Relaxed surfaces of TaLiB3 (R-3m)

Miller indices refer to the conventional cell with roughly a = 3.1 Å, c = 36.5 Å. A slab's termination, or an adsorbate's site, needn't be the most stable one. Unless it was free, the lattice is the bulk crystal's, which may come from another functional.

A (0001) slab (6 B, 2 Li and 2 Ta atoms), relaxed in r2SCAN:
10
Lattice="3.0416 0 0 -1.5208 2.6341 0 0 0 24.7038" pbc="T T F"
Li 0 0 7.529
B 1.521 0.878 8.974
B 0 1.756 8.974
Ta 0 0 10.67
B 1.521 0.878 12.352
B 0 1.756 12.352
Ta 0 0 14.034
B 1.521 0.878 15.73
B 0 1.756 15.73
Li 0 0 17.174

A (1 0 -1 13) slab (30 B, 10 Li and 10 Ta atoms), relaxed in r2SCAN:
50
Lattice="3.0416 0 0 1.5208 16.1298 0 0 0 24.2263" pbc="T T F"
Li 3.041 12.079 7.642
B 1.521 2.27 7.714
B 3.041 6.406 7.671
B 1.52 10.465 7.798
B 1.52 5.781 7.977
Li 3.042 16.095 7.988
Ta 3.041 4.005 8.072
Ta 1.52 8.134 8.141
B 3.041 9.94 8.142
B 3.041 1.629 8.217
B 3.042 0.466 9.621
B 1.521 4.697 9.729
B 3.041 8.871 9.763
Li 1.52 10.599 10.004
Ta 1.521 2.304 10.06
Ta 3.041 6.462 10.103
Li 1.521 14.288 10.051
B 3.042 16.019 10.308
B 3.041 4.119 10.394
B 1.52 8.33 10.44
B 3.042 14.888 11.688
B 3.042 3.007 11.782
B 1.521 7.247 11.842
Ta 3.042 0.621 12.08
Ta 1.521 4.825 12.146
Li 3.041 8.972 12.066
Li 3.042 12.604 12.16
B 1.521 2.439 12.445
B 1.521 14.329 12.384
B 3.041 6.688 12.539
B 1.521 1.327 13.832
B 1.521 13.246 13.786
B 3.042 5.557 13.918
Ta 3.042 15.114 14.124
Ta 3.041 3.143 14.166
Li 1.52 7.288 14.175
Li 1.521 10.977 14.223
B 3.042 0.75 14.497
B 3.042 12.705 14.464
B 1.521 4.98 14.606
B 1.521 3.817 16.01
B 3.042 11.636 16.085
Ta 1.522 13.442 16.085
Ta 1.521 1.441 16.155
Li 3.041 5.481 16.238
B 1.521 15.795 16.25
B 1.522 11.111 16.429
B 3.042 3.176 16.512
Li 3.043 9.497 16.584
B 3.042 15.17 16.555

A (1 0 -1 10) slab (30 B, 10 Li and 10 Ta atoms), relaxed in r2SCAN:
50
Lattice="3.0416 0 0 0 14.7047 0 0 0 26.4158" pbc="T T F"
Li 0 3.415 6.414
B 1.521 2.469 7.584
B 0 2.089 8.15
B 0 13.234 8.234
Ta 1.521 0.309 8.435
B 1.521 12.661 8.625
B 1.521 9.154 8.93
Ta 0 10.928 9.018
B 0 8.6 9.527
Li 1.521 6.93 9.573
Li 1.521 3.016 9.8
B 0 1.289 9.916
B 1.521 11.873 10.547
Ta 0 13.677 10.637
B 1.521 0.866 10.671
B 0 7.671 11.099
Ta 1.521 9.555 11.243
B 0 11.404 11.293
Li 0 5.466 11.909
B 1.521 7.211 11.869
B 1.521 0.018 12.226
Li 0 1.767 12.169
B 0 10.526 12.836
Ta 1.521 12.384 12.913
B 0 14.285 13.004
B 1.521 6.316 13.412
Ta 0 8.217 13.503
B 1.521 10.075 13.58
Li 1.521 4.129 14.246
B 0 5.879 14.189
Li 1.521 0.431 14.507
B 0 13.39 14.547
B 1.521 9.197 15.123
Ta 0 11.046 15.173
B 1.521 12.93 15.317
B 0 5.03 15.745
Ta 1.521 6.925 15.778
B 0 8.728 15.868
B 1.521 4.608 16.5
Li 0 2.881 16.616
Li 0 13.671 16.843
B 1.521 12.001 16.889
Ta 1.521 9.674 17.398
B 0 11.447 17.485
B 0 7.94 17.791
Ta 0 5.588 17.981
B 1.521 7.367 18.182
B 1.521 3.807 18.266
B 0 3.428 18.832
Li 1.521 2.482 20.002

A (1 1 -2 30) slab (66 B, 22 Li and 22 Ta atoms), relaxed in r2SCAN:
110
Lattice="5.2682 0 0 1.7561 19.9542 0 0 0 30.2485" pbc="T T F"
Li 3.51 3.624 7.911
Li 0.876 1.93 8.662
B 1.699 3.952 9.163
B 5.321 3.953 9.163
Li 3.511 0.568 9.466
B 2.626 2.608 9.838
B 4.394 2.608 9.839
Li 2.634 19.184 10.279
Ta 3.51 4.757 10.49
B 1.754 1.288 10.655
B 5.268 1.287 10.655
B 2.665 6.942 10.997
B 4.353 6.939 10.994
Li 5.269 17.88 11.084
Ta 0.875 3.482 11.293
B 4.389 19.941 11.473
B 6.147 19.941 11.473
Ta 3.515 8.968 11.565
B 1.734 5.671 11.699
B 5.286 5.672 11.701
Li 2.637 16.588 11.917
Ta 3.511 2.182 12.07
Ta 0.874 7.748 12.34
B 1.754 18.638 12.293
B 3.517 18.637 12.293
B 2.627 4.379 12.648
B 4.39 4.378 12.647
B 1.722 9.899 12.603
B 5.309 9.896 12.575
Li 5.272 15.277 12.763
Ta 0.878 0.878 12.9
B 4.393 17.34 13.114
B 6.149 17.341 13.116
Ta 3.51 6.523 13.24
Li 3.535 10.886 13.43
B 1.754 3.076 13.491
B 5.263 3.075 13.491
Li 2.634 13.941 13.623
B 4.384 8.743 13.678
B 2.629 8.757 13.678
Ta 5.269 19.55 13.712
B 1.762 16.037 13.952
B 3.516 16.036 13.953
Ta 0.871 5.252 14.071
B 2.632 1.791 14.309
B 4.389 1.79 14.309
Li 5.375 12.584 14.458
Ta 2.637 18.25 14.536
B 1.746 7.479 14.561
B 5.257 7.504 14.592
Li 0.888 9.613 14.614
B 4.398 14.738 14.783
B 6.155 14.743 14.788
Ta 3.508 3.978 14.892
B 1.756 0.501 15.125
B 5.269 0.5 15.124
Ta 5.272 16.976 15.356
B 2.626 6.211 15.46
B 4.382 6.217 15.466
Li 2.624 11.342 15.634
Ta 0.875 2.704 15.712
B 1.766 13.476 15.687
B 3.523 13.45 15.657
Li 3.405 8.371 15.79
B 4.391 19.165 15.94
B 6.148 19.163 15.94
Ta 2.641 15.703 16.178
B 1.75 4.917 16.297
B 5.264 4.919 16.296
Ta 3.511 1.405 16.537
Li 0.878 7.014 16.626
B 4.396 12.211 16.571
B 6.152 12.198 16.57
Li 5.245 10.068 16.819
B 1.758 17.878 16.758
B 3.517 17.879 16.758
Ta 5.27 14.431 17.009
B 2.632 3.614 17.133
B 4.388 3.615 17.134
Ta 0.879 0.122 17.349
Li 3.508 5.677 17.485
B 1.79 11.055 17.645
B 4.391 16.577 17.601
B 6.153 16.576 17.6
B 3.471 11.059 17.673
Ta 2.638 13.206 17.909
B 1.758 2.317 17.956
B 5.264 2.317 17.956
Ta 5.27 18.772 18.178
Li 0.875 4.367 18.331
B 1.779 15.284 18.549
B 3.495 15.282 18.548
Ta 5.265 11.987 18.684
B 2.633 1.013 18.776
B 4.392 1.013 18.775
Ta 2.637 17.473 18.956
Li 3.511 3.074 19.164
B 4.427 14.015 19.255
B 6.116 14.013 19.252
B 1.758 19.667 19.593
B 3.513 19.668 19.594
Ta 5.271 16.198 19.759
Li 0.878 1.77 19.97
B 4.386 18.346 20.41
B 6.154 18.347 20.41
Li 3.513 0.433 20.783
B 1.813 17.003 21.085
B 3.46 17.001 21.085
Li 2.636 19.024 21.586
Li 5.27 17.331 22.337
